Relaxed crystal structures

Sc5Pt6Cd (Immm), relaxed in r2SCAN:
{"group": "Immm", "cell": {"a": 4.633, "b": 6.564, "c": 13.893}, "sites": [["Sc", "2a", 0, 0, 0], ["Sc", "4i", 0, 0, 0.3421], ["Sc", "4j", 0.5, 0, 0.1684], ["Pt", "4h", 0, 0.2703, 0.5], ["Pt", "8l", 0, 0.2404, 0.1741], ["Cd", "2d", 0.5, 0, 0.5]]}

ScPtSi (Pnma), relaxed in PBEsol:
{"group": "Pnma", "cell": {"a": 6.529, "b": 4.123, "c": 7.251}, "sites": [["Sc", "4c", 0.0011, 0.25, 0.2006], ["Pt", "4c", 0.2999, 0.25, 0.9159], ["Si", "4c", 0.1928, 0.25, 0.5924]]}

Sc3MgPt2 (P-3m1), relaxed in r2SCAN:
{"group": "P-3m1", "cell": {"a": 4.699, "c": 5.925}, "sites": [["Mg", "1a", 0, 0, 0], ["Sc", "1b", 0, 0, 0.5], ["Sc", "2d", "1/3", "2/3", 0.8017], ["Pt", "2d", "1/3", "2/3", 0.2749]]}

Sc2PtGe (Amm2), relaxed in r2SCAN:
{"group": "Amm2", "cell": {"a": 4.182, "b": 3.539, "c": 10.225}, "sites": [["Sc", "2a", 0, 0, 0], ["Sc", "2b", 0.5, 0, 0.2856], ["Pt", "2a", 0, 0, 0.7289], ["Ge", "2b", 0.5, 0, 0.5606]]}

Sc2PtSi (P21/m), relaxed in r2SCAN:
{"group": "P2_1/m", "cell": {"a": 5.408, "b": 4.128, "c": 7.171, "beta": 110.35}, "sites": [["Sc", "2e", 0.2048, 0.25, 0.4384], ["Sc", "2e", 0.2219, 0.25, 0.9142], ["Pt", "2e", 0.6371, 0.25, 0.288], ["Si", "2e", 0.6725, 0.25, 0.7892]]}
